Relaxed structures: In0.3125Ga0.6875As0.5Sb0.5/InP on InP(001)

Each layer is strained to the substrate's lattice, and an alloy is one quasirandom cell.

A superlattice of the two layers (As12Ga15In33P24Sb12), relaxed in r2SCAN:
96
Lattice="8.3226 0 0 0 8.3226 0 0 0 36.056" pbc="T T T"
Ga 4.149 0.019 0.644
In 0.043 8.294 0.716
Ga 4.206 4.149 0.764
Ga 8.272 4.176 0.77
As 6.232 4.128 2.153
Sb 6.132 0.012 2.268
Sb 2.088 4.219 2.334
Sb 2.224 8.256 2.38
In 6.132 6.104 3.84
In 6.204 2.193 3.922
Ga 2.232 6.23 3.995
In 2.101 2.083 4.081
Sb 0.058 6.303 5.439
As 8.262 2.028 5.525
As 4.138 6.191 5.536
As 4.205 2.12 5.61
Ga 4.234 8.31 6.881
Ga 8.209 0.084 6.981
Ga 4.164 4.164 6.979
In 0.006 4.092 7.092
Sb 2.097 0.025 8.425
As 6.188 0.021 8.393
As 2.229 4.124 8.473
As 6.102 4.151 8.469
Ga 6.121 2.081 9.848
Ga 2.131 6.129 9.848
Ga 6.184 6.256 9.752
Ga 2.226 2.181 9.947
Sb 8.315 2.182 11.317
Sb 8.288 6.114 11.28
As 4.194 2.108 11.407
Sb 4.19 6.242 11.427
Ga 4.154 0.125 12.84
Ga 4.251 4.062 12.92
In 0.072 8.29 12.925
Ga 8.211 4.164 13.012
As 6.201 4.099 14.408
Sb 6.151 0.046 14.466
Sb 2.103 4.185 14.456
Sb 2.236 8.29 14.592
In 6.108 6.131 16.039
Ga 2.242 6.193 16.125
In 6.234 2.173 16.198
In 2.074 2.121 16.298
Sb 0.08 6.232 17.582
As 4.1 6.196 17.697
As 4.184 2.12 17.806
As 8.287 2.112 17.801
In 4.159 8.299 19.285
In 8.312 0.028 19.353
In 0.011 4.155 19.395
In 4.144 4.184 19.37
P 2.092 0.005 20.792
P 6.232 4.181 20.825
P 6.219 8.31 20.796
P 2.085 4.162 20.854
In 2.093 2.068 22.293
In 6.226 2.079 22.267
In 2.077 6.26 22.288
In 6.238 6.252 22.297
P 8.314 2.079 23.732
P 4.166 2.081 23.76
P 4.156 6.249 23.757
P 8.321 6.249 23.752
In 4.161 0.002 25.223
In 8.319 0.008 25.211
In 4.159 4.166 25.222
In 8.319 4.158 25.209
P 2.074 0.004 26.676
P 6.244 0.002 26.677
P 2.074 4.162 26.684
P 6.243 4.163 26.687
In 2.074 2.077 28.147
In 6.244 2.075 28.148
In 2.075 6.25 28.146
In 6.244 6.252 28.147
P 4.159 2.061 29.603
P 8.321 2.072 29.62
P 4.16 6.261 29.607
P 8.32 6.254 29.615
In 4.168 4.158 31.032
In 4.154 0.003 31.107
In 8.316 4.165 31.065
In 0.003 8.322 31.104
P 2.097 4.165 32.489
P 6.226 4.156 32.512
P 6.243 0.005 32.575
P 2.076 8.32 32.592
In 2.083 2.129 33.997
In 6.241 2.107 34.019
In 2.103 6.193 34.012
In 6.218 6.215 33.998
P 8.315 6.112 35.437
P 4.151 2.11 35.495
P 0.013 2.196 35.478
P 4.167 6.219 35.515
